Relaxed structures from a DFT study of P on Mo's site at the 1/2⟨111⟩ edge dislocation in Mo (Im-3m)

They can include metastable forms and reference structures, such as a clean host or a free molecule. Learned potentials proposed many of the starting structures, and made any amorphous part.

The defect in the dipole's cell (Mo608P), relaxed in PBEsol with the first 428 atoms held:
609
Lattice="39.4671 0 0 0.48 30.9928 -2.5555 0 0 7.6665" pbc="T T T"
Mo 0.737 15.525 -1.279
Mo 19.166 15.548 -1.276
Mo 3.352 15.666 -1.283
Mo 16.553 15.688 -1.271
Mo 5.978 15.79 -1.285
Mo 13.926 15.808 -1.269
Mo 8.623 15.868 -1.281
Mo 11.278 15.875 -1.274
Mo 3.249 20.169 -1.292
Mo 16.651 20.191 -1.264
Mo 5.921 20.255 -1.288
Mo 8.605 20.305 -1.281
Mo 11.294 20.31 -1.274
Mo 13.979 20.27 -1.267
Mo 3.116 24.606 -1.279
Mo 16.776 24.633 -1.279
Mo 5.853 24.684 -1.278
Mo 8.585 24.732 -1.278
Mo 11.314 24.739 -1.277
Mo 14.043 24.704 -1.277
Mo 39.632 28.833 -1.274
Mo 19.711 28.874 -1.284
Mo 2.982 28.958 -1.275
Mo 16.897 29.002 -1.282
Mo 5.782 29.067 -1.276
Mo 8.563 29.141 -1.276
Mo 14.105 29.103 -1.283
Mo 11.332 29.156 -1.281
Mo 7.921 9.15 -0.061
Mo 0.536 0.027 -0.001
Mo 17.433 0.123 -0.001
Mo 3.369 0.162 -0.002
Mo 6.193 0.287 -0.003
Mo 14.602 0.259 -0.001
Mo 8.998 0.365 -0.001
Mo 11.792 0.355 -0.001
Mo 26 4.092 0.002
Mo 28.751 4.053 -0.001
Mo 31.499 4.063 -0.003
Mo 34.255 4.121 -0.004
Mo 23.237 4.174 0.003
Mo 37.024 4.211 -0.005
Mo 0.342 4.321 -0.009
Mo 20.457 4.281 0.006
Mo 3.151 4.448 -0.015
Mo 17.654 4.41 0.012
Mo 6.005 4.602 -0.018
Mo 14.806 4.567 0.015
Mo 11.882 4.737 0
Mo 8.942 4.756 -0.001
Mo 26.061 8.509 -0.007
Mo 28.769 8.474 -0.003
Mo 31.477 8.481 0.001
Mo 34.185 8.527 0.005
Mo 23.36 8.578 -0.009
Mo 36.887 8.604 0.007
Mo 20.668 8.673 -0.008
Mo 39.581 8.703 0.005
Mo 2.783 8.817 0
Mo 17.996 8.785 -0.003
Mo 15.368 8.926 0.015
Mo 5.402 8.957 -0.021
Mo 10.372 9.237 0.008
Mo 36.768 13.08 0.011
Mo 20.845 13.179 -0.012
Mo 39.395 13.207 0.009
Mo 2.541 13.349 0.006
Mo 18.233 13.32 -0.008
Mo 5.145 13.5 0.004
Mo 15.631 13.474 -0.004
Mo 7.76 13.626 0.002
Mo 13.021 13.609 -0.001
Mo 10.391 13.67 0
Mo 2.426 17.883 -0.013
Mo 18.353 17.864 0.012
Mo 5.066 17.995 -0.012
Mo 15.719 17.981 0.014
Mo 7.724 18.072 -0.007
Mo 10.396 18.096 0.002
Mo 13.065 18.064 0.01
Mo 2.286 22.367 -0.008
Mo 15.813 22.448 0.007
Mo 18.508 22.36 0.006
Mo 4.986 22.452 -0.007
Mo 7.693 22.509 -0.004
Mo 10.401 22.529 0.001
Mo 13.109 22.507 0.004
Mo 2.124 26.756 0.004
Mo 18.688 26.756 -0.007
Mo 4.898 26.854 0.002
Mo 7.657 26.924 0.001
Mo 10.407 26.95 0
Mo 13.156 26.926 -0.003
Mo 15.914 26.857 -0.004
Mo 35.763 30.797 -0.001
Mo 21.696 30.924 -0.001
Mo 38.594 30.931 -0.001
Mo 12.836 9.119 0.058
Mo 4.847 6.682 1.25
Mo 7.726 6.818 1.226
Mo 30.587 1.847 1.276
Mo 25.041 1.926 1.281
Mo 27.819 1.855 1.279
Mo 33.362 1.905 1.274
Mo 22.242 2.038 1.281
Mo 36.157 2.006 1.274
Mo 38.969 2.127 1.272
Mo 19.421 2.17 1.283
Mo 2.33 2.26 1.269
Mo 16.58 2.319 1.285
Mo 5.179 2.408 1.269
Mo 8.033 2.543 1.271
Mo 13.721 2.477 1.281
Mo 10.875 2.571 1.279
Mo 25.12 6.316 1.276
Mo 27.85 6.268 1.276
Mo 30.578 6.262 1.276
Mo 33.309 6.298 1.277
Mo 22.385 6.396 1.278
Mo 36.044 6.367 1.277
Mo 19.643 6.496 1.283
Mo 38.785 6.46 1.275
Mo 2.066 6.567 1.267
Mo 16.886 6.612 1.296
Mo 14.068 6.742 1.31
Mo 11.056 6.852 1.3
Mo 27.882 10.699 1.27
Mo 30.571 10.69 1.277
Mo 33.258 10.725 1.284
Mo 22.534 10.842 1.262
Mo 25.2 10.752 1.264
Mo 35.934 10.801 1.29
Mo 38.594 10.906 1.29
Mo 1.764 11.03 1.288
Mo 19.887 10.957 1.265
Mo 17.268 11.093 1.27
Mo 4.369 11.178 1.281
Mo 14.681 11.264 1.281
Mo 6.945 11.353 1.271
Mo 12.107 11.42 1.286
Mo 9.524 11.462 1.274
Mo 20.036 15.499 1.276
Mo 1.608 15.573 1.275
Mo 17.425 15.642 1.284
Mo 4.225 15.71 1.271
Mo 6.857 15.822 1.271
Mo 14.804 15.772 1.287
Mo 9.509 15.879 1.276
Mo 12.163 15.86 1.284
Mo 1.477 20.097 1.264
Mo 4.138 20.201 1.263
Mo 14.872 20.248 1.29
Mo 17.538 20.157 1.291
Mo 6.814 20.276 1.27
Mo 9.502 20.311 1.276
Mo 12.19 20.302 1.284
Mo 1.288 24.542 1.279
Mo 4.029 24.635 1.277
Mo 17.689 24.604 1.276
Mo 6.765 24.704 1.276
Mo 9.495 24.739 1.278
Mo 12.223 24.732 1.278
Mo 14.953 24.684 1.278
Mo 20.653 28.828 1.27
Mo 1.106 28.876 1.282
Mo 3.917 28.997 1.28
Mo 17.833 28.961 1.272
Mo 6.712 29.097 1.28
Mo 12.255 29.145 1.275
Mo 15.033 29.074 1.272
Mo 9.486 29.154 1.278
Mo 37.95 4.246 2.55
Mo 1.275 4.361 2.545
Mo 4.096 4.495 2.539
Mo 6.971 4.659 2.537
Mo 26.964 8.493 2.55
Mo 21.564 8.639 2.547
Mo 24.26 8.552 2.547
Mo 6.254 9.014 2.521
Mo 8.748 9.203 2.507
Mo 21.718 13.135 2.542
Mo 19.102 13.271 2.546
Mo 0.676 17.796 2.544
Mo 3.303 17.923 2.542
Mo 5.95 18.025 2.544
Mo 3.185 22.398 2.547
Mo 5.887 22.475 2.549
Mo 19.617 26.718 2.547
Mo 1.48 0.072 2.554
Mo 18.378 0.075 2.554
Mo 4.312 0.206 2.554
Mo 15.544 0.216 2.554
Mo 7.13 0.321 2.553
Mo 12.727 0.331 2.556
Mo 9.93 0.373 2.554
Mo 24.16 4.143 2.558
Mo 26.917 4.074 2.557
Mo 29.666 4.051 2.554
Mo 32.417 4.078 2.552
Mo 35.176 4.148 2.552
Mo 21.386 4.243 2.561
Mo 18.592 4.365 2.566
Mo 15.761 4.51 2.57
Mo 12.871 4.684 2.567
Mo 9.923 4.78 2.555
Mo 29.671 8.472 2.554
Mo 32.38 8.492 2.558
Mo 35.087 8.55 2.561
Mo 37.787 8.635 2.562
Mo 1.008 8.739 2.56
Mo 18.882 8.746 2.551
Mo 3.665 8.86 2.552
Mo 16.235 8.876 2.562
Mo 13.665 9.045 2.599
Mo 11.18 9.222 2.593
Mo 37.646 13.12 2.566
Mo 0.801 13.253 2.564
Mo 3.409 13.399 2.561
Mo 16.498 13.422 2.551
Mo 6.015 13.547 2.559
Mo 13.892 13.569 2.553
Mo 8.635 13.652 2.557
Mo 11.269 13.661 2.556
Mo 19.227 17.82 2.566
Mo 16.6 17.945 2.569
Mo 13.952 18.041 2.567
Mo 8.614 18.086 2.55
Mo 11.287 18.092 2.56
Mo 16.712 22.421 2.562
Mo 8.596 22.52 2.553
Mo 11.304 22.526 2.557
Mo 14.012 22.491 2.56
Mo 39.732 26.682 2.562
Mo 3.05 26.791 2.558
Mo 16.837 26.826 2.55
Mo 5.819 26.882 2.557
Mo 8.574 26.938 2.556
Mo 11.323 26.948 2.554
Mo 14.074 26.907 2.552
Mo 36.706 30.841 2.555
Mo 22.642 30.876 2.555
Mo 39.539 30.976 2.555
Mo 28.742 1.844 3.833
Mo 25.969 1.896 3.836
Mo 31.511 1.86 3.83
Mo 34.292 1.935 3.829
Mo 23.177 1.997 3.836
Mo 37.092 2.045 3.829
Mo 20.364 2.124 3.837
Mo 0.443 2.17 3.827
Mo 3.277 2.308 3.824
Mo 17.53 2.267 3.84
Mo 14.674 2.425 3.839
Mo 6.132 2.458 3.825
Mo 8.98 2.568 3.826
Mo 11.822 2.555 3.837
Mo 26.031 6.296 3.831
Mo 28.759 6.262 3.831
Mo 31.488 6.269 3.831
Mo 34.22 6.318 3.832
Mo 23.297 6.366 3.832
Mo 36.957 6.397 3.832
Mo 0.233 6.494 3.828
Mo 20.558 6.461 3.835
Mo 2.987 6.605 3.816
Mo 17.809 6.572 3.845
Mo 5.788 6.724 3.801
Mo 8.73 6.847 3.791
Mo 26.093 10.73 3.821
Mo 28.778 10.691 3.827
Mo 31.467 10.697 3.834
Mo 34.152 10.747 3.842
Mo 23.421 10.809 3.817
Mo 36.823 10.834 3.845
Mo 20.767 10.916 3.819
Mo 39.476 10.945 3.845
Mo 18.138 11.045 3.824
Mo 2.636 11.076 3.842
Mo 5.231 11.236 3.833
Mo 15.54 11.203 3.832
Mo 7.805 11.399 3.826
Mo 12.967 11.376 3.841
Mo 10.387 11.468 3.835
Mo 39.334 15.478 3.833
Mo 2.48 15.62 3.828
Mo 18.296 15.595 3.837
Mo 15.679 15.732 3.841
Mo 5.101 15.752 3.825
Mo 7.739 15.848 3.828
Mo 13.045 15.837 3.841
Mo 10.394 15.881 3.835
Mo 2.362 20.134 3.819
Mo 18.423 20.121 3.846
Mo 5.028 20.23 3.821
Mo 15.762 20.221 3.846
Mo 7.709 20.293 3.827
Mo 10.398 20.313 3.834
Mo 13.085 20.288 3.841
Mo 2.202 24.575 3.833
Mo 18.602 24.572 3.83
Mo 4.942 24.661 3.832
Mo 7.675 24.72 3.832
Mo 10.405 24.741 3.833
Mo 13.133 24.72 3.833
Mo 15.864 24.66 3.832
Mo 38.689 28.789 3.839
Mo 2.045 28.918 3.836
Mo 18.771 28.919 3.827
Mo 4.851 29.034 3.835
Mo 15.964 29.04 3.828
Mo 7.638 29.122 3.835
Mo 13.179 29.128 3.829
Mo 10.409 29.159 3.832
Mo 15.018 6.695 3.86
Mo 12.106 6.833 3.881
Mo 19.324 0.027 5.11
Mo 2.425 0.117 5.11
Mo 5.254 0.248 5.109
Mo 16.488 0.17 5.109
Mo 8.065 0.348 5.109
Mo 13.663 0.298 5.111
Mo 10.86 0.369 5.109
Mo 25.081 4.116 5.113
Mo 27.834 4.061 5.111
Mo 30.582 4.054 5.108
Mo 33.335 4.097 5.107
Mo 22.313 4.207 5.115
Mo 36.099 4.179 5.106
Mo 19.526 4.322 5.119
Mo 38.878 4.283 5.103
Mo 2.211 4.403 5.099
Mo 5.047 4.546 5.093
Mo 16.71 4.458 5.126
Mo 13.843 4.626 5.127
Mo 7.948 4.712 5.099
Mo 10.895 4.772 5.108
Mo 25.16 8.528 5.103
Mo 27.866 8.482 5.106
Mo 30.574 8.474 5.11
Mo 33.283 8.508 5.114
Mo 22.462 8.607 5.102
Mo 35.988 8.576 5.117
Mo 19.774 8.708 5.104
Mo 38.685 8.668 5.117
Mo 1.898 8.776 5.114
Mo 17.114 8.829 5.112
Mo 4.54 8.907 5.101
Mo 14.512 8.981 5.139
Mo 7.095 9.082 5.061
Mo 9.574 9.234 5.087
Mo 22.594 13.093 5.096
Mo 19.972 13.224 5.099
Mo 38.521 13.163 5.121
Mo 1.672 13.3 5.119
Mo 4.277 13.45 5.115
Mo 17.365 13.37 5.104
Mo 14.762 13.523 5.107
Mo 6.886 13.59 5.114
Mo 12.146 13.64 5.111
Mo 9.513 13.667 5.112
Mo 1.55 17.84 5.099
Mo 17.478 17.906 5.124
Mo 4.184 17.96 5.098
Mo 14.837 18.013 5.123
Mo 6.836 18.051 5.101
Mo 9.504 18.094 5.109
Mo 12.177 18.081 5.118
Mo 1.388 22.334 5.103
Mo 4.085 22.426 5.103
Mo 17.611 22.392 5.118
Mo 6.79 22.494 5.105
Mo 9.499 22.527 5.11
Mo 12.207 22.519 5.113
Mo 14.913 22.471 5.117
Mo 1.196 26.72 5.116
Mo 3.974 26.824 5.113
Mo 17.761 26.792 5.105
Mo 6.739 26.905 5.112
Mo 9.491 26.947 5.111
Mo 12.239 26.94 5.108
Mo 14.993 26.884 5.107
Mo 23.587 30.829 5.11
Mo 37.65 30.886 5.111
Mo 20.75 30.972 5.11
Mo 12.011 9.179 5.168
Mo 6.746 6.771 6.35
Mo 29.665 1.842 6.388
Mo 26.895 1.872 6.391
Mo 32.435 1.88 6.385
Mo 24.11 1.959 6.391
Mo 35.223 1.969 6.385
Mo 21.304 2.08 6.392
Mo 38.03 2.085 6.383
Mo 1.385 2.214 6.382
Mo 18.477 2.218 6.394
Mo 4.227 2.357 6.38
Mo 15.628 2.372 6.396
Mo 7.084 2.505 6.384
Mo 12.77 2.521 6.391
Mo 9.927 2.575 6.386
Mo 24.209 6.34 6.387
Mo 26.94 6.28 6.386
Mo 29.668 6.26 6.387
Mo 32.398 6.281 6.387
Mo 35.132 6.341 6.387
Mo 21.472 6.427 6.389
Mo 37.871 6.428 6.387
Mo 1.149 6.53 6.381
Mo 18.727 6.533 6.397
Mo 3.913 6.644 6.367
Mo 15.956 6.653 6.412
Mo 13.098 6.794 6.433
Mo 9.837 6.851 6.375
Mo 26.987 10.712 6.378
Mo 29.674 10.688 6.385
Mo 32.363 10.709 6.392
Mo 24.31 10.779 6.374
Mo 35.044 10.772 6.399
Mo 21.649 10.878 6.373
Mo 37.71 10.868 6.401
Mo 0.888 10.987 6.401
Mo 19.011 11 6.377
Mo 3.505 11.125 6.396
Mo 16.403 11.146 6.383
Mo 6.089 11.297 6.385
Mo 13.826 11.325 6.396
Mo 8.665 11.438 6.381
Mo 11.248 11.452 6.396
Mo 29.683 19.527 -1.28
Mo 27.105 19.623 -1.302
Mo 32.261 19.61 -1.257
Mo 24.536 19.799 -1.284
Mo 34.831 19.775 -1.274
Mo 37.428 19.932 -1.286
Mo 21.939 19.956 -1.273
Mo 0.593 20.059 -1.291
Mo 19.307 20.084 -1.266
Mo 31.337 24.141 -1.255
Mo 27.995 24.152 -1.303
Mo 25.068 24.301 -1.306
Mo 34.28 24.277 -1.251
Mo 22.272 24.426 -1.295
Mo 37.082 24.397 -1.261
Mo 19.517 24.538 -1.283
Mo 39.839 24.507 -1.275
Mo 28.261 28.436 -1.281
Mo 31.09 28.427 -1.276
Mo 33.938 28.541 -1.276
Mo 25.41 28.566 -1.282
Mo 22.55 28.729 -1.285
Mo 36.795 28.694 -1.272
Mo 26.411 21.942 -0.062
Mo 28.786 12.909 -0.005
Mo 31.458 12.919 0.003
Mo 26.121 12.961 -0.014
Mo 34.123 12.976 0.01
Mo 23.472 13.056 -0.015
Mo 28.804 17.337 -0.005
Mo 26.188 17.442 -0.001
Mo 31.432 17.361 0.003
Mo 34.051 17.464 -0.003
Mo 23.579 17.581 0.002
Mo 36.657 17.61 -0.005
Mo 20.972 17.729 0.007
Mo 39.268 17.752 -0.01
Mo 28.879 21.757 -0.025
Mo 33.788 21.998 0.049
Mo 23.848 22.126 -0.012
Mo 36.391 22.147 0.008
Mo 21.195 22.255 0.001
Mo 39.061 22.264 -0.006
Mo 30.16 26.199 0.005
Mo 27.239 26.291 -0.003
Mo 33.099 26.345 0.006
Mo 24.326 26.481 -0.013
Mo 35.975 26.507 0.013
Mo 21.486 26.633 -0.013
Mo 38.799 26.641 0.008
Mo 30.145 30.625 -0.001
Mo 27.351 30.665 -0.001
Mo 32.942 30.679 0
Mo 24.534 30.78 -0.001
Mo 31.288 21.808 0.061
Mo 26.032 24.241 1.242
Mo 27.909 15.143 1.27
Mo 30.564 15.125 1.277
Mo 25.269 15.231 1.268
Mo 33.211 15.189 1.283
Mo 35.844 15.296 1.283
Mo 22.648 15.359 1.27
Mo 38.461 15.433 1.279
Mo 27.968 19.578 1.258
Mo 30.54 19.556 1.299
Mo 25.398 19.745 1.27
Mo 33.112 19.668 1.291
Mo 35.69 19.836 1.277
Mo 22.81 19.91 1.281
Mo 20.186 20.043 1.288
Mo 38.303 19.976 1.267
Mo 29.099 24.066 1.314
Mo 32.367 24.189 1.31
Mo 35.225 24.318 1.307
Mo 23.195 24.387 1.257
Mo 38.005 24.435 1.288
Mo 20.434 24.503 1.27
Mo 29.204 28.416 1.275
Mo 26.362 28.515 1.272
Mo 32.038 28.453 1.281
Mo 34.893 28.593 1.283
Mo 23.5 28.676 1.271
Mo 37.743 28.742 1.283
Mo 27.006 12.938 2.545
Mo 24.353 13.021 2.54
Mo 37.527 17.658 2.549
P 29.686 21.699 2.546
Mo 27.315 21.902 2.482
Mo 24.721 22.074 2.531
Mo 0.486 22.299 2.55
Mo 25.282 26.424 2.539
Mo 22.426 26.587 2.541
Mo 29.677 12.907 2.552
Mo 32.348 12.932 2.561
Mo 35.005 13.011 2.566
Mo 29.68 17.331 2.553
Mo 27.052 17.391 2.554
Mo 32.31 17.38 2.552
Mo 24.445 17.532 2.556
Mo 34.92 17.513 2.552
Mo 21.841 17.681 2.56
Mo 32.054 21.884 2.629
Mo 34.645 22.05 2.581
Mo 22.085 22.216 2.553
Mo 37.278 22.189 2.556
Mo 19.41 22.326 2.56
Mo 28.204 26.243 2.553
Mo 31.136 26.23 2.554
Mo 34.063 26.398 2.571
Mo 36.921 26.555 2.568
Mo 28.284 30.641 2.554
Mo 31.074 30.632 2.555
Mo 25.476 30.735 2.555
Mo 33.879 30.713 2.555
Mo 28.794 15.128 3.828
Mo 31.449 15.137 3.835
Mo 26.149 15.199 3.823
Mo 34.093 15.219 3.839
Mo 23.52 15.312 3.824
Mo 36.718 15.341 3.837
Mo 20.907 15.453 3.83
Mo 28.827 19.562 3.807
Mo 31.397 19.566 3.85
Mo 26.255 19.687 3.817
Mo 33.969 19.723 3.837
Mo 23.677 19.86 3.831
Mo 36.556 19.885 3.827
Mo 21.065 20.001 3.841
Mo 39.181 20.018 3.821
Mo 30.213 24.06 3.781
Mo 26.978 24.206 3.802
Mo 24.125 24.344 3.805
Mo 21.35 24.466 3.822
Mo 38.921 24.472 3.839
Mo 30.147 28.412 3.834
Mo 27.313 28.468 3.829
Mo 32.987 28.494 3.837
Mo 24.454 28.622 3.826
Mo 35.846 28.644 3.839
Mo 21.601 28.779 3.826
Mo 33.312 24.219 3.87
Mo 36.157 24.36 3.854
Mo 28.083 21.821 5.047
Mo 27.896 12.923 5.102
Mo 30.567 12.907 5.111
Mo 25.234 12.985 5.096
Mo 33.235 12.954 5.119
Mo 35.888 13.044 5.121
Mo 30.558 17.333 5.111
Mo 27.929 17.369 5.103
Mo 33.175 17.427 5.108
Mo 25.313 17.48 5.11
Mo 22.71 17.632 5.114
Mo 35.787 17.561 5.105
Mo 38.396 17.705 5.102
Mo 20.101 17.775 5.12
Mo 30.495 21.753 5.124
Mo 25.58 22.021 5.064
Mo 35.516 22.101 5.122
Mo 22.971 22.173 5.101
Mo 38.168 22.227 5.109
Mo 20.301 22.291 5.115
Mo 29.184 26.203 5.103
Mo 32.102 26.272 5.11
Mo 26.245 26.368 5.103
Mo 23.372 26.537 5.097
Mo 35.02 26.452 5.122
Mo 37.863 26.599 5.122
Mo 20.551 26.676 5.101
Mo 29.214 30.627 5.111
Mo 26.414 30.698 5.11
Mo 32.006 30.651 5.111
Mo 34.819 30.753 5.111
Mo 32.96 21.918 5.176
Mo 29.679 15.129 6.386
Mo 27.025 15.162 6.381
Mo 32.334 15.154 6.391
Mo 24.394 15.271 6.378
Mo 34.969 15.256 6.395
Mo 21.777 15.405 6.383
Mo 37.589 15.386 6.391
